Relaxed point defects in WSi2 (I4/mmm)

Each is one defect in a periodic cell, named by the atoms that it adds and removes. Nearby atoms may have rearranged, and its site needn't be the most stable one. Unless it was free, the lattice is the bulk crystal's, which may come from another functional.

One interstitial O atom (OSi54W27), relaxed in r2SCAN with the lattice free:
82
Lattice="-9.6266 0 0 4.8133 4.8472 11.7567 0 19.3887 23.5133" pbc="T T T"
W -4.789 1.605 3.895
W 1.582 1.605 3.895
W -1.604 1.814 4.016
Si -6.417 3.234 5.201
Si -3.221 3.261 5.232
Si 0.014 3.261 5.232
Si -8.012 4.846 6.546
Si -4.822 4.846 6.546
Si -1.604 4.846 6.561
W -3.221 3.244 7.845
W 0.014 3.244 7.845
W -3.221 6.449 7.845
W 0.014 6.449 7.845
Si -4.816 4.846 9.125
Si -1.604 4.846 9.127
Si 1.609 4.846 9.125
Si -6.417 6.468 10.441
Si -3.207 6.46 10.452
Si 0 6.46 10.452
W -1.604 4.846 11.748
W -8.038 8.1 11.72
W -4.796 8.1 11.72
W -1.604 8.081 11.743
Si -3.199 6.498 13.021
Si -0.008 6.498 13.021
Si 3.21 6.6 12.952
Si -6.417 9.693 13.025
Si -3.198 9.693 13.036
Si -0.01 9.693 13.036
Si -4.801 8.094 14.365
Si -1.604 8.073 14.385
Si 1.594 8.094 14.365
Si -8.033 11.292 14.365
Si -4.801 11.292 14.365
Si -1.604 11.314 14.385
W -6.417 9.693 15.638
W -3.197 9.693 15.673
W -0.01 9.693 15.673
W -6.417 12.726 15.773
Si -4.8 11.279 16.989
Si -1.604 11.305 16.957
Si 1.592 11.279 16.989
Si -6.417 12.897 18.304
Si -3.214 12.925 18.293
Si 0.007 12.925 18.293
W -1.604 11.314 19.587
W -8.019 14.541 19.592
W -4.815 14.541 19.592
W -1.604 14.541 19.57
Si -3.215 12.929 20.867
Si 0.007 12.929 20.867
Si 3.21 12.916 20.874
Si -6.417 16.165 20.874
Si -3.215 16.152 20.867
Si 0.007 16.152 20.867
Si -4.826 14.541 22.192
Si -1.604 14.541 22.185
Si 1.618 14.541 22.192
Si -8.02 17.774 22.209
Si -4.814 17.774 22.209
Si -1.604 17.766 22.197
W -3.225 16.134 23.477
W 0.017 16.134 23.477
W -6.417 16.153 23.499
W -3.197 19.388 23.525
W -0.01 19.388 23.525
Si -1.604 17.633 24.709
Si -4.822 17.736 24.778
Si 1.614 17.736 24.778
Si -3.323 19.388 26.035
Si 0.116 19.388 26.035
Si -6.417 19.388 26.129
O -1.604 19.388 26.569
W -4.789 17.781 27.409
W 1.582 17.781 27.409
Si 3.21 19.388 28.707
Si -3.176 19.388 28.767
Si -0.031 19.388 28.767
Si -4.807 21.003 30.05
Si -1.604 21.032 30.061
Si 1.599 21.003 30.05
W 3.21 22.614 31.344
